Relaxed structures from a DFT study of these cases:
- (1-ethyl-1,4-cyclohexadiene)(ethylbenzene)ruthenium adsorbed on a full inhibitor layer of pyridine (bound by pyridine → pyridine*; 2.5 per nm²) on bare Ru(0001)
- the reaction [C5H5N]* + Ru(PhEt)(Et-chd) → [C5H5N]Ru(PhEt)* + Et-chd (Ru(PhEt)(Et-chd) = (1-ethyl-1,4-cyclohexadiene)(ethylbenzene)ruthenium) at a full inhibitor layer of pyridine (bound by pyridine → pyridine*; 2.5 per nm²) on bare Ru(0001)
- the reaction Ru(PhEt)(Et-chd) → Ru(PhEt)* + Et-chd* (Ru(PhEt)(Et-chd) = (1-ethyl-1,4-cyclohexadiene)(ethylbenzene)ruthenium) at a full inhibitor layer of pyridine (bound by pyridine → pyridine*; 2.5 per nm²) on bare Ru(0001)
- (1-ethyl-1,4-cyclohexadiene)(ethylbenzene)ruthenium adsorbed on a full inhibitor layer of pyridine (bound by pyridine → pyridine*; 2.5 per nm²), less one molecule per cell, on bare Ru(0001)
- the reaction Ru(PhEt)(Et-chd) → Ru(PhEt)* + Et-chd* (Ru(PhEt)(Et-chd) = (1-ethyl-1,4-cyclohexadiene)(ethylbenzene)ruthenium) at a full inhibitor layer of pyridine (bound by pyridine → pyridine*; 2.5 per nm²), less one molecule per cell, on bare Ru(0001)
- the reaction [C5H5N]* + Ru(PhEt)(Et-chd) → [C5H5N]Ru(PhEt)* + Et-chd (Ru(PhEt)(Et-chd) = (1-ethyl-1,4-cyclohexadiene)(ethylbenzene)ruthenium) at a full inhibitor layer of pyridine (bound by pyridine → pyridine*; 2.5 per nm²), less one molecule per cell, on bare Ru(0001)

They can include metastable forms and reference structures, such as a clean host or a free molecule. Learned potentials proposed many of the starting structures, and made any amorphous part.

A slab (C31H37N3Ru101), relaxed in r2SCAN+rVV10 with the first 50 atoms held:
172
Lattice="13.485 0 0 -6.7425 11.6784 0 0 0 27.5" pbc="T T F"
Ru 0 1.557 6
Ru 2.697 1.557 6
Ru 5.394 1.557 6
Ru 8.091 1.557 6
Ru 10.788 1.557 6
Ru -1.349 3.893 6
Ru 1.348 3.893 6
Ru 4.045 3.893 6
Ru 6.742 3.893 6
Ru 9.439 3.893 6
Ru -2.697 6.229 6
Ru 0 6.229 6
Ru 2.697 6.229 6
Ru 5.394 6.229 6
Ru 8.091 6.229 6
Ru -4.046 8.564 6
Ru -1.349 8.564 6
Ru 1.348 8.564 6
Ru 4.045 8.564 6
Ru 6.742 8.564 6
Ru -5.394 10.9 6
Ru -2.697 10.9 6
Ru 0 10.9 6
Ru 2.697 10.9 6
Ru 5.394 10.9 6
Ru 1.348 0.779 8.126
Ru 4.045 0.779 8.126
Ru 6.742 0.779 8.126
Ru 9.439 0.779 8.126
Ru 12.136 0.779 8.126
Ru 0 3.114 8.126
Ru 2.697 3.114 8.126
Ru 5.394 3.114 8.126
Ru 8.091 3.114 8.126
Ru 10.788 3.114 8.126
Ru -1.349 5.45 8.126
Ru 1.348 5.45 8.126
Ru 4.045 5.45 8.126
Ru 6.742 5.45 8.126
Ru 9.439 5.45 8.126
Ru -2.697 7.786 8.126
Ru 0 7.786 8.126
Ru 2.697 7.786 8.126
Ru 5.394 7.786 8.126
Ru 8.091 7.786 8.126
Ru -4.046 10.121 8.126
Ru -1.349 10.121 8.126
Ru 1.348 10.121 8.126
Ru 4.045 10.121 8.126
Ru 6.742 10.121 8.126
Ru -0.001 1.548 10.232
Ru 2.699 1.554 10.231
Ru 5.385 1.565 10.233
Ru 8.099 1.563 10.23
Ru 10.791 1.567 10.238
Ru -1.354 3.884 10.24
Ru 1.357 3.895 10.237
Ru -2.718 6.229 10.242
Ru 0.011 6.224 10.221
Ru 2.698 6.21 10.244
Ru -4.048 8.572 10.245
Ru -1.359 8.568 10.246
Ru 1.35 8.577 10.246
Ru 4.055 8.565 10.232
Ru 6.741 8.564 10.248
Ru 0.006 10.884 10.243
Ru 4.06 3.89 10.279
Ru 6.741 3.879 10.294
Ru 9.442 3.884 10.278
Ru 5.395 6.229 10.25
Ru 8.076 6.223 10.261
Ru -5.386 10.883 10.255
Ru -2.695 10.897 10.252
Ru 2.692 10.894 10.25
Ru 5.402 10.891 10.264
Ru 6.75 0.748 12.255
Ru 1.367 0.783 12.263
Ru 4.008 0.817 12.284
Ru 9.469 0.803 12.273
Ru 12.161 0.777 12.27
Ru 0.025 3.048 12.329
Ru 2.703 3.104 12.283
Ru 4.016 5.426 12.288
Ru -1.383 5.47 12.314
Ru 6.708 5.474 12.296
Ru 9.42 5.46 12.275
Ru 2.648 7.729 12.307
Ru -2.693 7.78 12.316
Ru -0.002 7.794 12.257
Ru -1.313 10.093 12.295
Ru 6.759 10.178 12.288
Ru 5.38 3.118 12.419
Ru 8.122 3.139 12.438
Ru 10.85 3.106 12.376
Ru 1.324 5.409 12.353
Ru 5.366 7.788 12.35
Ru 8.086 7.774 12.382
Ru 1.382 10.08 12.368
Ru -4.046 10.193 12.431
Ru 4.067 10.171 12.353
C 6.869 1.067 14.409
C 5.578 1.755 14.362
C 8.069 1.918 14.357
C -1.867 3.476 14.436
C 0.645 3.669 14.421
N 0.666 5.061 14.366
C -0.6 5.655 14.395
C 3.588 7.404 14.365
C -4.26 7.468 14.412
N -2.933 7.9 14.4
N 4.81 8.069 14.393
C -2.733 9.262 14.383
C 2.201 9.491 14.428
C 4.701 9.459 14.433
C -0.532 2.873 14.481
C -1.825 4.937 14.457
C 2.313 8.033 14.454
C 8.103 8.335 14.509
C -5.12 9.762 14.474
C 3.483 10.181 14.509
H 4.688 1.153 14.561
H 9.026 1.438 14.577
H 6.369 5.948 14.573
H 3.641 6.342 14.613
H -1.698 9.571 14.586
C -3.774 10.222 14.572
H 6.935 0.021 14.691
H 1.597 3.216 14.698
C 5.49 3.178 14.71
C 7.962 3.365 14.658
H 9.104 6.429 14.708
H -0.619 6.701 14.695
H 5.607 9.966 14.748
H 1.493 7.435 14.837
H -5.898 10.445 14.802
H -0.433 1.858 14.855
H -2.675 5.48 14.851
H 7.169 7.983 14.935
H 3.516 11.188 14.912
H 4.526 3.546 15.037
H 8.854 3.864 15.021
H 1.379 9.917 15.008
H -3.543 11.199 14.976
H 10.87 3.002 15.075
C 6.683 3.907 15.104
C 6.592 5.349 15.487
H 7.576 5.678 15.83
Ru 6.832 2.186 16.349
H 4.562 5.308 16.289
C 5.553 5.686 16.547
H 5.469 6.767 16.657
H 9.908 3.13 17.122
H 9.012 0.804 17.414
H 5.834 5.249 17.504
H 4.857 0.643 17.582
H 8.964 4.533 17.609
C 8.09 1.26 17.77
C 5.766 1.168 17.863
C 9.263 3.523 17.915
H 0.263 11.075 17.897
C 8.046 2.655 18.054
H 4.823 3.12 18.077
C 5.747 2.556 18.155
C 6.982 0.393 18.342
C 6.909 3.106 18.95
H 6.877 4.196 18.996
H 10.932 4.24 19.113
C 10.053 3.604 19.223
H 7.028 0.267 19.437
H 10.386 2.611 19.532
H 6.968 2.737 19.988
H 9.439 4.015 20.027

A slab (C31H37N3Ru101), relaxed in r2SCAN+rVV10 with the first 50 atoms held:
172
Lattice="13.485 0 0 -6.7425 11.6784 0 0 0 27.5" pbc="T T F"
Ru 0 1.557 6
Ru 2.697 1.557 6
Ru 5.394 1.557 6
Ru 8.091 1.557 6
Ru 10.788 1.557 6
Ru -1.349 3.893 6
Ru 1.348 3.893 6
Ru 4.045 3.893 6
Ru 6.742 3.893 6
Ru 9.439 3.893 6
Ru -2.697 6.229 6
Ru 0 6.229 6
Ru 2.697 6.229 6
Ru 5.394 6.229 6
Ru 8.091 6.229 6
Ru -4.046 8.564 6
Ru -1.349 8.564 6
Ru 1.348 8.564 6
Ru 4.045 8.564 6
Ru 6.742 8.564 6
Ru -5.394 10.9 6
Ru -2.697 10.9 6
Ru 0 10.9 6
Ru 2.697 10.9 6
Ru 5.394 10.9 6
Ru 1.348 0.779 8.126
Ru 4.045 0.779 8.126
Ru 6.742 0.779 8.126
Ru 9.439 0.779 8.126
Ru 12.136 0.779 8.126
Ru 0 3.114 8.126
Ru 2.697 3.114 8.126
Ru 5.394 3.114 8.126
Ru 8.091 3.114 8.126
Ru 10.788 3.114 8.126
Ru -1.349 5.45 8.126
Ru 1.348 5.45 8.126
Ru 4.045 5.45 8.126
Ru 6.742 5.45 8.126
Ru 9.439 5.45 8.126
Ru -2.697 7.786 8.126
Ru 0 7.786 8.126
Ru 2.697 7.786 8.126
Ru 5.394 7.786 8.126
Ru 8.091 7.786 8.126
Ru -4.046 10.121 8.126
Ru -1.349 10.121 8.126
Ru 1.348 10.121 8.126
Ru 4.045 10.121 8.126
Ru 6.742 10.121 8.126
Ru -0.001 1.548 10.232
Ru 2.699 1.554 10.232
Ru 5.385 1.565 10.234
Ru 8.099 1.563 10.228
Ru 10.791 1.567 10.237
Ru -1.354 3.884 10.24
Ru 1.357 3.895 10.237
Ru -2.718 6.227 10.242
Ru 0.011 6.224 10.22
Ru 2.698 6.211 10.245
Ru -4.048 8.571 10.245
Ru -1.358 8.567 10.245
Ru 1.35 8.578 10.247
Ru 4.054 8.565 10.231
Ru 6.742 8.564 10.248
Ru 0.006 10.884 10.244
Ru 4.059 3.89 10.281
Ru 6.742 3.879 10.294
Ru 9.442 3.883 10.278
Ru 5.394 6.229 10.251
Ru 8.077 6.223 10.26
Ru -5.387 10.883 10.255
Ru -2.694 10.897 10.251
Ru 2.691 10.894 10.251
Ru 5.401 10.891 10.265
Ru 6.749 0.747 12.257
Ru 1.367 0.782 12.263
Ru 4.007 0.816 12.283
Ru 9.47 0.804 12.272
Ru 12.161 0.777 12.271
Ru 0.025 3.048 12.329
Ru 2.703 3.103 12.285
Ru 4.017 5.426 12.289
Ru -1.383 5.47 12.314
Ru 6.709 5.472 12.297
Ru 9.421 5.461 12.275
Ru 2.648 7.732 12.309
Ru -2.692 7.78 12.315
Ru -0.002 7.793 12.257
Ru 5.368 7.788 12.345
Ru -1.314 10.093 12.296
Ru 6.758 10.179 12.289
Ru 5.38 3.115 12.42
Ru 8.121 3.139 12.438
Ru 10.851 3.107 12.377
Ru 1.323 5.409 12.353
Ru 8.087 7.773 12.381
Ru 1.382 10.079 12.368
Ru -4.047 10.193 12.429
Ru 4.063 10.17 12.356
C 6.884 1.067 14.412
C 5.591 1.749 14.383
C 8.08 1.925 14.352
C -1.861 3.479 14.436
C 0.651 3.668 14.418
N 0.675 5.061 14.368
C -0.591 5.656 14.394
C 3.609 7.388 14.36
C -4.254 7.465 14.412
N -2.927 7.899 14.399
N 4.83 8.055 14.392
C -2.728 9.262 14.378
C 4.721 9.444 14.431
C 2.222 9.473 14.427
C -0.527 2.874 14.48
C -1.818 4.941 14.456
C 2.333 8.015 14.455
C 8.107 8.331 14.509
C -5.117 9.759 14.476
C 3.502 10.167 14.507
H 4.704 1.144 14.579
H 9.04 1.449 14.573
H 6.356 5.948 14.57
H 3.665 6.325 14.607
H -1.694 9.572 14.58
C -3.771 10.22 14.569
H 6.957 0.023 14.697
H 1.602 3.215 14.696
C 5.497 3.174 14.712
C 7.967 3.371 14.656
H 9.111 6.427 14.711
H -0.607 6.702 14.696
H 5.626 9.952 14.746
H 1.517 7.417 14.845
H -5.894 10.441 14.807
H -0.429 1.859 14.854
H -2.665 5.484 14.853
H 7.175 7.978 14.936
H 3.533 11.17 14.919
H 4.531 3.538 15.04
H 8.857 3.876 15.017
H 1.4 9.897 15.007
H -3.541 11.197 14.976
H 10.876 3.006 15.076
C 6.686 3.909 15.102
C 6.584 5.351 15.484
H 7.565 5.688 15.827
H 4.554 5.294 16.286
Ru 6.861 2.193 16.355
C 5.542 5.678 16.544
H 5.451 6.759 16.655
H 9.922 3.208 17.111
H 9.076 0.869 17.417
H 5.826 5.243 17.501
H 4.927 0.617 17.613
H 8.949 4.596 17.586
C 8.146 1.306 17.775
C 5.826 1.163 17.883
C 9.269 3.595 17.901
H 0.361 11.098 17.923
C 8.072 2.702 18.05
H 4.841 3.095 18.089
C 5.778 2.553 18.165
C 7.061 0.419 18.36
C 6.931 3.132 18.951
H 6.876 4.222 18.993
H 10.927 4.354 19.087
C 10.058 3.705 19.207
H 7.117 0.302 19.456
H 10.408 2.722 19.529
H 7.005 2.769 19.99
H 9.439 4.117 20.006

A slab (C31H37N3Ru101), relaxed in r2SCAN+rVV10 with the first 50 atoms held:
172
Lattice="13.485 0 0 -6.7425 11.6784 0 0 0 27.5" pbc="T T F"
Ru 0 1.557 6
Ru 2.697 1.557 6
Ru 5.394 1.557 6
Ru 8.091 1.557 6
Ru 10.788 1.557 6
Ru -1.349 3.893 6
Ru 1.348 3.893 6
Ru 4.045 3.893 6
Ru 6.742 3.893 6
Ru 9.439 3.893 6
Ru -2.697 6.229 6
Ru 0 6.229 6
Ru 2.697 6.229 6
Ru 5.394 6.229 6
Ru 8.091 6.229 6
Ru -4.046 8.564 6
Ru -1.349 8.564 6
Ru 1.348 8.564 6
Ru 4.045 8.564 6
Ru 6.742 8.564 6
Ru -5.394 10.9 6
Ru -2.697 10.9 6
Ru 0 10.9 6
Ru 2.697 10.9 6
Ru 5.394 10.9 6
Ru 1.348 0.779 8.126
Ru 4.045 0.779 8.126
Ru 6.742 0.779 8.126
Ru 9.439 0.779 8.126
Ru 12.136 0.779 8.126
Ru 0 3.114 8.126
Ru 2.697 3.114 8.126
Ru 5.394 3.114 8.126
Ru 8.091 3.114 8.126
Ru 10.788 3.114 8.126
Ru -1.349 5.45 8.126
Ru 1.348 5.45 8.126
Ru 4.045 5.45 8.126
Ru 6.742 5.45 8.126
Ru 9.439 5.45 8.126
Ru -2.697 7.786 8.126
Ru 0 7.786 8.126
Ru 2.697 7.786 8.126
Ru 5.394 7.786 8.126
Ru 8.091 7.786 8.126
Ru -4.046 10.121 8.126
Ru -1.349 10.121 8.126
Ru 1.348 10.121 8.126
Ru 4.045 10.121 8.126
Ru 6.742 10.121 8.126
Ru -0.005 1.548 10.237
Ru 2.708 1.556 10.234
Ru 10.792 1.565 10.235
Ru -1.361 3.88 10.246
Ru 1.35 3.893 10.243
Ru -2.712 6.224 10.236
Ru 0.009 6.228 10.221
Ru 2.696 6.23 10.247
Ru 5.393 6.228 10.242
Ru 8.088 6.229 10.249
Ru -4.045 8.569 10.245
Ru 1.35 8.57 10.249
Ru 4.048 8.561 10.237
Ru 6.749 8.561 10.246
Ru 5.394 1.556 10.262
Ru 8.092 1.555 10.253
Ru 4.04 3.894 10.26
Ru 6.748 3.886 10.251
Ru 9.454 3.888 10.272
Ru -1.354 8.566 10.25
Ru -5.391 10.886 10.256
Ru -2.691 10.9 10.259
Ru -0.004 10.904 10.267
Ru 2.693 10.889 10.251
Ru 5.392 10.889 10.271
Ru 1.375 0.776 12.266
Ru 9.438 0.813 12.29
Ru 12.152 0.762 12.281
Ru 0.009 3.045 12.328
Ru 2.713 3.106 12.297
Ru 8.109 3.115 12.306
Ru 5.402 3.254 12.325
Ru 1.328 5.414 12.329
Ru 4.045 5.416 12.3
Ru 6.737 5.414 12.291
Ru 9.397 5.436 12.288
Ru -1.384 5.452 12.317
Ru -2.684 7.769 12.311
Ru -0.004 7.784 12.268
Ru 5.398 7.763 12.328
Ru -1.315 10.108 12.31
Ru 1.315 10.148 12.33
Ru 6.75 10.171 12.293
Ru 6.855 0.722 12.352
Ru 3.976 0.781 12.356
Ru 10.789 3.076 12.417
Ru 2.636 7.759 12.36
Ru 8.092 7.766 12.374
Ru 4.047 10.139 12.36
Ru -4.057 10.176 12.409
Ru 5.452 1.69 14.224
C 3.805 7.144 14.338
C -1.741 3.543 14.437
C 0.758 3.691 14.392
N 0.795 5.083 14.367
C -0.459 5.695 14.384
C -4.196 7.394 14.403
N 5.015 7.825 14.41
N -2.882 7.861 14.402
C -2.717 9.228 14.373
C 2.491 9.206 14.38
C 4.935 9.205 14.446
C -0.429 2.912 14.487
C -1.694 4.999 14.464
C 2.532 7.776 14.492
C 8.144 8.232 14.51
C -5.113 9.664 14.488
C 3.723 9.944 14.507
H 1.711 3.224 14.649
H 3.872 6.074 14.571
H -1.689 9.567 14.563
C -3.784 10.157 14.558
H 9.184 6.347 14.686
H -0.455 6.751 14.661
H 1.556 9.706 14.65
H 5.846 9.698 14.754
H -5.896 10.338 14.814
H -0.347 1.896 14.862
H -2.534 5.544 14.867
H 1.706 7.208 14.902
H 7.223 7.834 14.921
H 3.718 10.94 14.937
H -3.573 11.161 14.898
H 10.946 3.062 15.003
H 5.966 5.227 15.077
H 7.601 4.604 15.158
H 8.072 2.297 15.65
C 6.646 4.629 15.695
C 7.016 2.127 15.826
C 6.126 3.228 15.81
H 4.038 3.805 15.895
C 6.535 0.807 16.005
C 4.735 2.977 15.958
H 0.483 11.652 15.975
C 5.157 0.576 16.203
C 4.251 1.662 16.15
H 3.187 1.488 16.253
H -1.954 11.248 16.346
H -1.125 6.974 16.865
H -0.127 4.041 16.988
H 7.2 6.303 16.954
H -0.691 9.494 16.973
C 6.818 5.287 17.065
H 3.042 7.822 17.148
H 1.664 9.978 17.154
H -1.692 4.782 17.303
C -0.01 8.73 17.339
C 1.288 8.999 17.44
H 5.864 5.341 17.595
H 7.517 4.723 17.688
C -0.617 7.421 17.732
C -0.844 4.284 17.775
C 2.293 8.011 17.933
H -1.208 3.35 18.208
C 0.37 6.449 18.315
C 1.673 6.728 18.384
H -1.43 7.592 18.456
C -0.193 5.161 18.844
H 2.342 5.991 18.822
H 2.873 8.454 18.756
H 0.605 4.603 19.341
H -0.94 5.394 19.614

A slab (C15H15N3Ru100), relaxed in r2SCAN+rVV10 with the first 50 atoms held:
133
Lattice="13.485 0 0 -6.7425 11.6784 0 0 0 22.5" pbc="T T F"
Ru 0 1.557 6
Ru 2.697 1.557 6
Ru 5.394 1.557 6
Ru 8.091 1.557 6
Ru 10.788 1.557 6
Ru -1.349 3.893 6
Ru 1.348 3.893 6
Ru 4.045 3.893 6
Ru 6.742 3.893 6
Ru 9.439 3.893 6
Ru -2.697 6.229 6
Ru 0 6.229 6
Ru 2.697 6.229 6
Ru 5.394 6.229 6
Ru 8.091 6.229 6
Ru -4.046 8.564 6
Ru -1.349 8.564 6
Ru 1.348 8.564 6
Ru 4.045 8.564 6
Ru 6.742 8.564 6
Ru -5.394 10.9 6
Ru -2.697 10.9 6
Ru 0 10.9 6
Ru 2.697 10.9 6
Ru 5.394 10.9 6
Ru 1.348 0.779 8.126
Ru 4.045 0.779 8.126
Ru 6.742 0.779 8.126
Ru 9.439 0.779 8.126
Ru 12.136 0.779 8.126
Ru 0 3.114 8.126
Ru 2.697 3.114 8.126
Ru 5.394 3.114 8.126
Ru 8.091 3.114 8.126
Ru 10.788 3.114 8.126
Ru -1.349 5.45 8.126
Ru 1.348 5.45 8.126
Ru 4.045 5.45 8.126
Ru 6.742 5.45 8.126
Ru 9.439 5.45 8.126
Ru -2.697 7.786 8.126
Ru 0 7.786 8.126
Ru 2.697 7.786 8.126
Ru 5.394 7.786 8.126
Ru 8.091 7.786 8.126
Ru -4.046 10.121 8.126
Ru -1.349 10.121 8.126
Ru 1.348 10.121 8.126
Ru 4.045 10.121 8.126
Ru 6.742 10.121 8.126
Ru -0.004 1.549 10.239
Ru 2.701 1.556 10.23
Ru -1.356 3.883 10.241
Ru 1.358 3.898 10.242
Ru -2.715 6.227 10.236
Ru 0.009 6.229 10.24
Ru 5.396 6.225 10.248
Ru -4.047 8.568 10.233
Ru -1.349 8.566 10.242
Ru 4.045 8.557 10.231
Ru 6.74 8.561 10.249
Ru -5.391 10.884 10.249
Ru 2.695 10.894 10.242
Ru 5.395 1.559 10.256
Ru 8.091 1.555 10.254
Ru 10.785 1.564 10.257
Ru 4.05 3.893 10.262
Ru 6.741 3.891 10.256
Ru 9.447 3.889 10.257
Ru 2.694 6.225 10.256
Ru 8.083 6.219 10.26
Ru 1.352 8.568 10.258
Ru -2.696 10.895 10.26
Ru -0.001 10.901 10.267
Ru 5.392 10.89 10.268
Ru 1.364 0.78 12.263
Ru 4.052 0.823 12.292
Ru 6.715 0.801 12.298
Ru 9.424 0.805 12.289
Ru 12.172 0.757 12.277
Ru 0.02 3.052 12.332
Ru 2.737 3.09 12.291
Ru 5.416 3.111 12.313
Ru 8.088 3.11 12.302
Ru 4.058 5.414 12.295
Ru 6.7 5.42 12.298
Ru 9.398 5.429 12.288
Ru -1.388 5.463 12.317
Ru -2.695 7.785 12.309
Ru 0.003 7.789 12.276
Ru 5.398 7.76 12.274
Ru -1.341 10.149 12.295
Ru 6.755 10.158 12.308
Ru 10.81 3.092 12.389
Ru 1.337 5.413 12.357
Ru 2.701 7.732 12.374
Ru 8.067 7.751 12.364
Ru 4.09 10.133 12.38
Ru -4.047 10.178 12.392
Ru 1.3 10.168 12.423
C 0.649 3.67 14.428
N 0.643 5.058 14.352
C -0.625 5.644 14.397
C 9.181 7.377 14.387
N -3.015 7.917 14.389
N 3.311 8.028 14.403
C 4.082 9.207 14.391
C -2.938 9.296 14.39
C -5.367 9.588 14.432
C -0.518 2.863 14.495
C -1.851 3.457 14.451
C -1.837 4.912 14.474
C 1.952 8.149 14.453
C 7.992 8.151 14.501
C 1.269 9.434 14.502
C -4.059 10.166 14.547
C 3.502 10.509 14.476
C 2.049 10.632 14.48
H -1.947 9.698 14.619
H 1.612 3.241 14.701
H 9.124 6.329 14.677
H -0.649 6.69 14.698
H 7.265 10.201 14.728
H 1.445 7.259 14.818
H 5.091 9.06 14.769
H -0.408 1.85 14.869
H -2.695 5.434 14.871
H 7.103 7.705 14.933
H -3.919 11.161 14.95
H 4.084 11.311 14.92
H 1.618 11.539 14.891
H 10.856 2.965 15.032
H 0.284 9.454 14.954

A slab (C31H37N3Ru101), relaxed in r2SCAN+rVV10 with the first 50 atoms held:
172
Lattice="13.485 0 0 -6.7425 11.6784 0 0 0 27.5" pbc="T T F"
Ru 0 1.557 6
Ru 2.697 1.557 6
Ru 5.394 1.557 6
Ru 8.091 1.557 6
Ru 10.788 1.557 6
Ru -1.349 3.893 6
Ru 1.348 3.893 6
Ru 4.045 3.893 6
Ru 6.742 3.893 6
Ru 9.439 3.893 6
Ru -2.697 6.229 6
Ru 0 6.229 6
Ru 2.697 6.229 6
Ru 5.394 6.229 6
Ru 8.091 6.229 6
Ru -4.046 8.564 6
Ru -1.349 8.564 6
Ru 1.348 8.564 6
Ru 4.045 8.564 6
Ru 6.742 8.564 6
Ru -5.394 10.9 6
Ru -2.697 10.9 6
Ru 0 10.9 6
Ru 2.697 10.9 6
Ru 5.394 10.9 6
Ru 1.348 0.779 8.126
Ru 4.045 0.779 8.126
Ru 6.742 0.779 8.126
Ru 9.439 0.779 8.126
Ru 12.136 0.779 8.126
Ru 0 3.114 8.126
Ru 2.697 3.114 8.126
Ru 5.394 3.114 8.126
Ru 8.091 3.114 8.126
Ru 10.788 3.114 8.126
Ru -1.349 5.45 8.126
Ru 1.348 5.45 8.126
Ru 4.045 5.45 8.126
Ru 6.742 5.45 8.126
Ru 9.439 5.45 8.126
Ru -2.697 7.786 8.126
Ru 0 7.786 8.126
Ru 2.697 7.786 8.126
Ru 5.394 7.786 8.126
Ru 8.091 7.786 8.126
Ru -4.046 10.121 8.126
Ru -1.349 10.121 8.126
Ru 1.348 10.121 8.126
Ru 4.045 10.121 8.126
Ru 6.742 10.121 8.126
Ru -0.003 1.55 10.24
Ru 2.695 1.551 10.222
Ru -1.357 3.886 10.239
Ru 1.356 3.904 10.236
Ru 4.047 3.866 10.22
Ru -2.72 6.226 10.24
Ru 0.007 6.228 10.247
Ru -4.036 8.569 10.233
Ru -1.347 8.564 10.242
Ru 4.052 8.566 10.246
Ru 6.763 8.575 10.207
Ru -5.392 10.882 10.243
Ru 2.689 10.893 10.243
Ru 5.401 1.553 10.256
Ru 8.087 1.556 10.255
Ru 10.783 1.562 10.255
Ru 6.738 3.909 10.269
Ru 9.44 3.891 10.258
Ru 2.696 6.226 10.264
Ru 5.391 6.227 10.253
Ru 8.074 6.22 10.267
Ru 1.366 8.558 10.268
Ru -2.698 10.896 10.257
Ru 0 10.899 10.266
Ru 5.39 10.89 10.268
Ru 1.36 0.784 12.26
Ru 4.051 0.828 12.289
Ru 6.71 0.802 12.297
Ru 9.425 0.81 12.29
Ru 12.171 0.767 12.274
Ru 0.018 3.056 12.329
Ru 2.734 3.086 12.278
Ru 5.408 3.105 12.302
Ru 8.078 3.114 12.31
Ru 3.962 5.311 12.334
Ru 9.378 5.43 12.29
Ru -1.399 5.462 12.322
Ru -2.692 7.784 12.309
Ru 0.006 7.786 12.277
Ru 5.44 7.854 12.29
Ru -1.349 10.149 12.295
Ru 6.743 10.124 12.293
Ru 10.801 3.096 12.375
Ru 1.31 5.413 12.371
Ru 6.702 5.431 12.351
Ru 8.086 7.771 12.355
Ru 1.275 10.147 12.427
Ru -4.061 10.19 12.411
Ru 4.081 10.176 12.419
Ru 2.699 7.77 12.494
Ru 4.557 6.532 14.208
C -1.908 3.443 14.437
C 0.594 3.634 14.428
N 0.606 5.026 14.381
C -0.658 5.622 14.418
C -4.302 7.463 14.398
N -2.994 7.955 14.392
C -2.874 9.333 14.369
C -5.283 9.72 14.442
C -0.581 2.836 14.471
C -1.878 4.899 14.475
C 1.986 8.17 14.516
N 3.375 8.221 14.469
C 8.026 8.284 14.478
C 1.205 9.399 14.522
C 4.048 9.48 14.462
C 1.86 10.668 14.481
C 3.316 10.705 14.466
H -1.866 9.707 14.577
C -3.959 10.244 14.561
H 1.549 3.185 14.698
H 9.088 6.421 14.699
H -0.674 6.668 14.717
H 7.367 10.354 14.742
H -0.49 1.816 14.836
H -2.739 5.427 14.863
H 7.102 7.872 14.865
H 5.025 9.438 14.932
H 1.332 11.534 14.866
H 3.815 11.579 14.873
H 10.809 2.951 15.028
H 1.582 7.266 14.963
H 0.212 9.336 14.954
H -3.768 11.236 14.951
H 5.226 4.214 15.385
H 8.743 3.597 15.592
H 8.164 1.949 15.772
H 2.82 4.831 15.849
C 4.971 5.157 15.854
H 7.017 5.825 16.051
C 8.165 2.935 16.244
H 7.133 3.289 16.247
C 3.625 5.469 16.194
C 5.985 6.036 16.314
H 9.387 0.384 16.859
H -0.249 2.784 17.13
C 3.356 6.49 17.12
H 7.7 7.84 17.125
C 5.698 7.098 17.178
H 4.709 10.719 17.247
H 0.019 0.302 17.403
H 2.331 6.666 17.426
C 11.418 0.107 17.46
C 12.55 0.803 17.544
C 4.373 7.286 17.613
C 10.066 0.715 17.656
C 10.082 2.217 17.732
C 8.744 2.897 17.662
C 6.798 7.963 17.728
H 6.51 9.019 17.654
C -0.902 2.268 17.847
C 11.225 2.896 17.835
H -2.295 3.982 17.898
H 8.831 3.918 18.045
H 8.04 2.371 18.319
H 4.152 8.079 18.32
H 9.608 0.315 18.575
H -0.416 2.432 18.821
C 7.108 7.628 19.189
H 7.424 6.588 19.283
H 7.906 8.266 19.573
H 6.229 7.767 19.819
